Relaxed crystal structures

InN (F-43m), relaxed in r2SCAN:
{"group": "F-43m", "cell": {"a": 4.999}, "sites": [["In", "4a", 0, 0, 0], ["N", "4c", 0.25, 0.25, 0.25]]}
